Relaxed structures: Fm-3m Cu(100) on Pa-3 SrN2O6(100)

9 cells of Cu(100) on 1 of SrN2O6(100), with [01-1] along [010]; the film is strained by +1.5% and +1.5% in the plane and −2.2% along its normal. The learned potential PET-MAD placed the film on the substrate, for up to three pairs of terminations. DFT then relaxed up to 6 Å on each side of the interface, with the rest of the substrate held and the rest of the film rigid, and the same atoms of each slab alone.

The strained slab of Fm-3m Cu(100) alone (Cu63), relaxed in r2SCAN+rVV10:
63
Lattice="7.684 0 0 0 7.684 0 0 0 24" pbc="T T F"
Cu 1.06 1.298 6.794
Cu 3.622 1.298 6.794
Cu 6.183 1.298 6.794
Cu 1.061 3.859 6.794
Cu 3.622 3.86 6.794
Cu 6.183 3.86 6.794
Cu 1.06 6.421 6.794
Cu 3.621 6.421 6.794
Cu 6.182 6.421 6.794
Cu 2.341 0.018 8.486
Cu 4.902 0.018 8.486
Cu 7.463 0.017 8.486
Cu 2.341 2.579 8.486
Cu 4.902 2.579 8.486
Cu 7.464 2.579 8.486
Cu 2.341 5.14 8.486
Cu 4.902 5.14 8.487
Cu 7.464 5.14 8.486
Cu 1.06 1.298 10.238
Cu 3.622 1.298 10.238
Cu 6.183 1.298 10.238
Cu 1.06 3.86 10.238
Cu 3.622 3.86 10.238
Cu 6.183 3.86 10.238
Cu 1.06 6.421 10.238
Cu 3.621 6.421 10.238
Cu 6.183 6.421 10.238
Cu 2.341 0.018 12.001
Cu 4.902 0.018 12.001
Cu 7.464 0.018 12.001
Cu 2.341 2.579 12.001
Cu 4.902 2.579 12.001
Cu 7.464 2.579 12.001
Cu 2.341 5.141 12.001
Cu 4.902 5.141 12.001
Cu 7.464 5.141 12.001
Cu 1.061 1.299 13.715
Cu 3.622 1.299 13.715
Cu 6.183 1.299 13.715
Cu 1.061 3.86 13.715
Cu 3.622 3.86 13.715
Cu 6.183 3.86 13.715
Cu 1.061 6.422 13.715
Cu 3.622 6.422 13.715
Cu 6.183 6.422 13.715
Cu 2.34 0.016 15.459
Cu 4.902 0.016 15.459
Cu 7.463 0.016 15.459
Cu 2.34 2.578 15.459
Cu 4.902 2.578 15.459
Cu 7.463 2.578 15.459
Cu 2.34 5.139 15.459
Cu 4.902 5.139 15.459
Cu 7.463 5.139 15.459
Cu 1.06 1.297 17.139
Cu 3.621 1.297 17.139
Cu 6.183 1.297 17.139
Cu 1.06 3.858 17.139
Cu 3.621 3.858 17.139
Cu 6.183 3.858 17.139
Cu 1.06 6.42 17.139
Cu 3.621 6.42 17.139
Cu 6.183 6.42 17.139
